Relaxed structures from a DFT study of an interstitial O2 molecule in amorphous In-Ga-Zn oxide (In:Ga:Zn = 1:1:4)

They can include metastable forms and reference structures, such as a clean host or a free molecule. Learned potentials proposed many of the starting structures, and made any amorphous part.

A periodic cell (Ga12In12O86Zn48, charge -2), relaxed in r2SCAN:
158
Lattice="12.4251 0 0 0 12.4251 0 0 0 12.4251" pbc="T T T"
Zn 5.5 1.472 0.069
O 7.757 5.996 0.062
Zn 3.781 4.574 0.365
Zn 10.694 3.354 0.517
Zn 5.736 9.643 0.462
O 2.145 10.778 0.534
O 2.119 3.445 0.625
Ga 1.182 12.37 0.69
O 10.079 10.192 0.801
Zn 7.254 4.275 0.952
O 11.042 5.249 1.01
Ga 10.565 8.449 0.955
O 11.777 12.27 1.006
In 0.655 6.059 1.075
O 2.745 6.166 1.09
O 12.418 8.261 1.095
O 4.479 8.289 1.162
O 4.686 11.316 1.168
O 8.912 0.285 1.41
Zn 7.544 7.244 1.541
O 7.24 9.217 1.472
Zn 8.434 10.733 1.576
O 5.274 4.857 1.673
O 6.052 1.611 1.981
O 9.455 7.48 1.994
O 1.67 0.868 2.143
Ga 10.593 0.656 2.162
O 10.714 2.449 2.157
Zn 3.564 10.038 2.229
Ga 2.064 2.674 2.266
Zn 4.479 0.443 2.438
O 8.277 4.592 2.634
Zn 10.068 5.747 2.613
In 4.285 6.678 2.57
Zn 7.516 0.671 2.849
Zn 5.322 3.349 2.857
O 3.707 2.286 3.055
O 0.435 6.485 3.131
O 6.391 7.036 3.168
O 2.897 8.56 3.326
Zn 6.604 9.066 3.332
O 7.706 11.173 3.311
Zn 9.36 3.203 3.371
In 0.728 8.527 3.411
O 0.733 10.635 3.521
O 1.212 3.615 3.57
O 3.741 11.578 3.68
Zn 1.869 12.128 3.826
O 10.671 0.178 3.906
O 11.057 8.936 3.886
Zn 7.241 5.463 4.098
O 8.144 1.835 4.271
Zn 1.565 5.418 4.283
O 3.474 5.739 4.276
O 9.775 6.1 4.461
O 5.933 3.944 4.62
In 11.414 10.842 4.654
Zn 0.119 2.607 4.776
O 10.705 3.213 4.836
Ga 9.862 7.898 4.811
O 5.449 9.41 4.85
Zn 3.202 2.236 4.927
O 8.165 8.79 4.874
Ga 8.137 10.744 5.026
O 1.545 1.155 5.082
Zn 9.814 1.386 5.189
In 3.464 8.76 5.343
Zn 4.861 11.608 5.278
Zn 6.585 2.217 5.442
Zn 10.967 5.029 5.551
O 4.841 1.264 5.657
O 1.321 8.559 5.727
O 6.803 11.778 5.754
In 4.694 5.109 5.916
O 0.428 5.578 6.013
O 6.996 6.013 6.038
O 9.684 10.774 6.022
In 6.51 8.054 6.162
O 4.517 7.241 6.371
O 12.411 11.523 6.401
O 3.204 3.558 6.46
O 3.303 10.633 6.463
O 10.561 7.867 6.553
Zn 0.108 7.426 6.713
Zn 1.36 10.202 6.796
O 0.254 2.769 6.866
O 10.208 1.226 7.005
In 0.986 0.851 7.125
O 7.324 2.932 7.157
Zn 7.968 4.849 7.227
O 9.896 4.809 7.232
Zn 4.18 1.944 7.336
In 1.456 4.379 7.539
Zn 9.308 9.148 7.508
Zn 6.901 11.309 7.537
Zn 10.781 11.88 7.499
Zn 10.939 3.139 7.747
O 7.231 9.333 7.675
Zn 8.585 1.737 7.981
O 2.799 0.77 8.143
O 4.889 5.026 8.214
Zn 3.656 11.423 8.223
Zn 4.067 6.853 8.263
O 2.344 5.963 8.633
In 10.525 6.272 8.58
O 7.989 0.041 8.73
Zn 6.137 3.576 8.7
O 1.046 10.115 8.711
O 12.138 4.611 8.771
O 12.222 7.551 8.757
O 4.231 8.639 8.785
O 10.242 10.505 8.783
O 5.467 11.398 8.831
O 12.294 0.359 8.941
O 5.178 1.966 9.004
O 9.223 7.798 8.95
O 9.834 2.508 9.314
O 7.547 4.782 9.323
Zn 11.752 9.345 9.308
Zn 2.704 9.333 9.645
In 5.97 9.452 9.617
Zn 6.226 0.509 9.786
O 2.333 3.194 9.837
Zn 3.503 4.704 9.792
Ga 8.99 11.422 9.848
Zn 1.203 6.842 9.95
Zn 3.461 1.601 9.995
Ga 0.967 11.682 9.997
Zn 11.229 1.45 10.183
O 2.782 11.247 10.151
Zn 8.847 3.782 10.386
O 10.212 5.26 10.489
Ga 11.936 4.55 10.582
O 6.835 7.786 10.567
Ga 8.605 8.351 10.568
O 7.984 10.112 10.577
In 6.389 5.804 10.82
O 9.977 0.039 11.054
O 4.308 5.924 11.086
O 2.06 8.21 11.08
O 12.225 10.448 11.06
O 4.819 9.957 11.287
O 1.01 0.609 11.4
O 11.875 2.899 11.396
O 0.643 5.694 11.412
O 6.909 0.607 11.51
Zn 1.449 2.56 11.491
O 6.278 3.775 11.633
O 3.884 0.757 11.668
O 10.027 7.926 11.653
O 4.899 3.246 11.755
Ga 3.742 11.358 11.867
Zn 3.53 7.443 12.126
Ga 10.96 11.305 12.114
Zn 8.512 1.282 12.188
O 8.858 3.172 12.248
Zn 9.69 6.05 12.183
Zn 1.02 9.32 12.269

A periodic cell (Ga12In12O86Zn48, charge -2), relaxed in HSE06:
158
Lattice="12.4251 0 0 0 12.4251 0 0 0 12.4251" pbc="T T T"
Zn 5.514 1.458 0.065
O 7.757 6.003 0.053
Zn 3.785 4.555 0.368
Zn 10.699 3.37 0.524
Zn 5.702 9.638 0.482
O 2.136 10.784 0.53
O 2.147 3.414 0.633
Ga 1.175 12.369 0.691
O 10.073 10.194 0.776
Ga 10.562 8.457 0.924
Zn 7.26 4.293 0.956
O 11.048 5.266 1.009
O 11.772 12.268 1.004
In 0.646 6.102 1.067
O 2.734 6.15 1.09
O 12.406 8.265 1.07
O 4.458 8.271 1.167
O 4.665 11.304 1.175
O 8.919 0.287 1.414
Zn 7.545 7.264 1.522
O 7.225 9.229 1.473
Zn 8.442 10.727 1.585
O 5.267 4.847 1.686
O 6.044 1.592 1.99
O 9.455 7.498 1.968
O 1.653 0.866 2.145
Ga 10.595 0.66 2.16
O 10.708 2.449 2.155
Zn 3.546 10.042 2.244
Ga 2.062 2.665 2.273
Zn 4.474 0.434 2.445
O 8.284 4.597 2.644
Zn 10.046 5.771 2.601
In 4.281 6.665 2.559
Zn 7.526 0.671 2.854
Zn 5.306 3.335 2.865
O 3.696 2.275 3.064
O 0.462 6.517 3.116
O 6.384 7.03 3.142
O 2.89 8.57 3.344
Zn 6.614 9.043 3.339
O 7.724 11.175 3.317
Zn 9.358 3.196 3.376
In 0.734 8.539 3.446
O 0.733 10.634 3.543
O 1.215 3.614 3.57
O 3.736 11.583 3.694
Zn 1.863 12.139 3.831
O 10.684 0.181 3.9
O 11.069 8.95 3.902
Zn 7.212 5.467 4.088
O 8.143 1.837 4.279
Zn 1.568 5.422 4.261
O 3.481 5.751 4.27
O 9.805 6.126 4.452
O 5.914 3.953 4.628
In 11.413 10.854 4.654
Zn 0.127 2.619 4.785
O 10.708 3.217 4.841
Ga 9.873 7.914 4.819
Zn 3.201 2.23 4.936
O 8.169 8.787 4.879
O 5.454 9.379 4.85
Ga 8.129 10.735 5.027
O 1.541 1.159 5.1
Zn 9.824 1.388 5.183
In 3.473 8.759 5.345
Zn 4.849 11.619 5.294
Zn 6.587 2.24 5.455
Zn 10.956 5.038 5.551
O 4.844 1.277 5.675
O 1.334 8.558 5.736
O 6.79 11.746 5.763
In 4.678 5.115 5.911
O 0.43 5.583 6.006
O 7.002 6.024 6.033
O 9.682 10.782 6.004
In 6.506 8.048 6.162
O 4.514 7.239 6.368
O 12.417 11.527 6.398
O 3.189 3.574 6.459
O 3.316 10.619 6.469
O 10.569 7.883 6.552
Zn 0.107 7.43 6.711
Zn 1.369 10.208 6.794
O 0.259 2.772 6.88
O 10.21 1.223 7.001
In 0.975 0.856 7.133
O 7.339 2.942 7.164
O 9.903 4.83 7.243
Zn 7.971 4.866 7.239
Zn 4.156 1.956 7.345
In 1.442 4.396 7.518
Zn 9.304 9.133 7.512
Zn 6.909 11.282 7.546
Zn 10.777 11.87 7.482
Zn 10.939 3.149 7.745
O 7.228 9.309 7.672
Zn 8.595 1.73 7.98
O 2.786 0.764 8.134
O 4.886 5.02 8.189
Zn 3.658 11.428 8.228
Zn 4.055 6.852 8.252
O 2.341 5.95 8.629
In 10.538 6.271 8.597
O 7.994 0.034 8.724
Zn 6.136 3.577 8.685
O 1.056 10.121 8.711
O 12.15 4.619 8.776
O 12.219 7.551 8.758
O 4.228 8.63 8.799
O 10.237 10.499 8.774
O 5.471 11.382 8.832
O 12.302 0.36 8.944
O 9.218 7.771 8.942
O 5.18 1.963 9
O 9.841 2.513 9.307
O 7.535 4.782 9.335
Zn 11.764 9.357 9.298
In 5.956 9.444 9.625
Zn 2.708 9.334 9.665
Zn 6.23 0.499 9.775
Zn 3.505 4.697 9.771
Ga 8.988 11.414 9.841
O 2.351 3.182 9.862
Zn 1.196 6.829 9.949
Zn 3.474 1.595 9.999
Ga 0.97 11.685 9.998
Zn 11.227 1.45 10.182
O 2.779 11.249 10.153
Zn 8.854 3.785 10.384
O 10.222 5.258 10.487
O 6.829 7.777 10.549
Ga 8.593 8.344 10.545
O 7.979 10.101 10.548
Ga 11.94 4.545 10.583
In 6.391 5.802 10.823
O 9.977 0.028 11.043
O 4.318 5.904 11.079
O 2.056 8.199 11.081
O 12.224 10.456 11.056
O 4.816 9.959 11.288
O 1.013 0.605 11.405
O 11.879 2.902 11.396
O 0.636 5.69 11.418
O 6.922 0.614 11.496
Zn 1.45 2.559 11.5
O 6.279 3.792 11.649
O 10.009 7.929 11.634
O 3.897 0.745 11.669
O 4.946 3.245 11.772
Ga 3.737 11.354 11.871
Zn 3.522 7.413 12.124
Ga 10.962 11.311 12.108
Zn 8.518 1.28 12.191
O 8.871 3.17 12.245
Zn 9.694 6.056 12.175
Zn 1.02 9.326 12.258

A periodic cell (Ga12In12O84Zn48), relaxed in r2SCAN:
156
Lattice="12.4251 0 0 0 12.4251 0 0 0 12.4251" pbc="T T T"
O 7.722 5.87 0.099
Zn 5.573 1.744 0.213
Zn 3.788 4.524 0.385
Zn 5.699 9.678 0.474
Zn 10.783 3.335 0.575
O 2.183 3.44 0.623
O 2.179 10.838 0.563
Ga 1.172 12.398 0.728
O 10.088 10.141 0.753
O 5.537 3.738 0.856
Zn 7.513 4.081 0.939
Ga 10.606 8.413 0.903
O 11.071 5.241 1.033
O 11.778 12.25 1.025
In 0.682 6.058 1.092
O 0.03 8.258 1.09
O 4.354 8.385 1.099
O 2.839 6.099 1.159
O 4.696 11.37 1.188
O 8.947 0.207 1.447
Zn 7.537 7.24 1.468
O 7.208 9.184 1.461
Zn 8.486 10.642 1.607
O 9.456 7.425 1.895
O 6.123 1.412 2.131
Ga 10.617 0.625 2.205
O 1.614 0.903 2.19
O 10.734 2.419 2.203
Zn 3.451 10.149 2.178
Ga 2.079 2.684 2.279
Zn 4.497 0.413 2.516
Zn 10.095 5.751 2.641
O 8.317 4.584 2.668
In 4.082 6.989 2.672
Zn 5.446 3.19 2.79
Zn 7.603 0.542 2.961
O 3.726 2.307 3.043
O 6.244 6.925 2.966
O 0.493 6.508 3.128
O 2.852 8.653 3.346
Zn 6.616 9.026 3.316
O 7.785 11.051 3.344
Zn 9.393 3.189 3.416
In 0.676 8.552 3.434
O 0.689 10.649 3.526
O 1.214 3.635 3.567
O 3.684 11.569 3.72
O 11.022 8.918 3.928
Zn 1.816 12.151 3.856
O 10.668 0.16 3.952
Zn 7.139 5.464 3.973
O 3.479 5.759 4.235
O 8.178 1.822 4.311
Zn 1.57 5.415 4.306
O 5.9 3.937 4.507
O 9.823 6.086 4.489
In 11.394 10.825 4.704
Zn 0.131 2.607 4.774
O 5.447 9.34 4.797
Zn 3.204 2.274 4.913
O 10.726 3.218 4.879
Ga 9.864 7.87 4.886
O 8.14 8.706 4.899
O 1.55 1.187 5.107
Ga 8.128 10.661 5.078
Zn 9.844 1.381 5.232
Zn 4.833 11.668 5.297
Zn 6.579 2.208 5.391
In 3.448 8.855 5.371
Zn 11.043 5.032 5.567
O 4.846 1.299 5.659
O 6.78 11.739 5.727
O 1.317 8.609 5.759
In 4.689 5.146 5.868
O 6.919 6.007 5.923
O 0.464 5.623 6.027
O 9.669 10.721 6.079
In 6.478 8.073 6.206
O 3.212 3.615 6.44
O 4.479 7.286 6.356
O 12.419 11.524 6.433
O 3.334 10.681 6.499
O 10.56 7.837 6.621
Zn 8.091 4.783 6.765
Zn 0.124 7.462 6.756
O 0.269 2.805 6.891
Zn 1.378 10.232 6.864
O 10.239 1.22 7.044
In 0.971 0.876 7.142
O 7.375 2.982 7.09
O 9.906 4.816 7.24
Zn 4.169 2.004 7.327
In 1.459 4.417 7.548
Zn 6.907 11.386 7.537
Zn 10.793 11.873 7.527
Zn 9.306 9.14 7.561
O 7.215 9.38 7.684
Zn 10.969 3.159 7.781
Zn 8.613 1.774 7.994
O 2.799 0.815 8.136
O 4.919 5.115 8.168
Zn 4.033 6.933 8.225
Zn 3.685 11.49 8.242
Zn 6.167 3.65 8.561
In 10.501 6.302 8.604
O 8.01 0.081 8.744
O 2.357 6.005 8.651
O 12.143 4.671 8.788
O 12.21 7.587 8.794
O 1.15 10.157 8.785
O 10.282 10.482 8.811
O 5.495 11.492 8.844
O 9.078 7.732 8.942
O 4.292 8.658 8.877
O 12.318 0.371 8.975
O 5.158 2.071 8.991
O 9.869 2.516 9.329
Zn 11.84 9.394 9.353
In 6.027 9.535 9.639
O 7.35 4.536 9.749
Zn 3.558 4.718 9.667
Zn 6.223 0.608 9.795
Zn 2.827 9.441 9.775
Ga 9.035 11.447 9.825
O 2.38 3.233 9.859
Zn 3.448 1.589 9.958
Zn 1.201 6.884 9.964
Ga 1.01 11.731 10.041
Zn 11.261 1.468 10.206
O 2.848 11.393 10.21
Zn 8.897 3.71 10.469
O 10.199 5.249 10.508
Ga 11.943 4.591 10.602
Ga 8.615 8.381 10.581
O 8.019 10.154 10.573
O 6.82 7.873 10.728
In 6.393 5.896 10.894
O 9.992 0.046 11.072
O 2.11 8.221 11.101
O 12.279 10.476 11.092
O 4.347 5.695 11.214
O 4.897 10.145 11.277
O 1.048 0.653 11.442
O 6.914 1.121 11.432
O 11.9 2.932 11.411
O 0.68 5.714 11.438
Zn 1.473 2.593 11.484
O 10.052 7.891 11.606
O 4.017 0.978 11.71
Ga 3.836 11.547 11.898
Zn 3.512 7.36 12.122
Ga 10.975 11.297 12.123
Zn 8.585 1.18 12.242
Zn 9.688 6.036 12.209
O 8.907 3.117 12.343
Zn 1.082 9.355 12.303
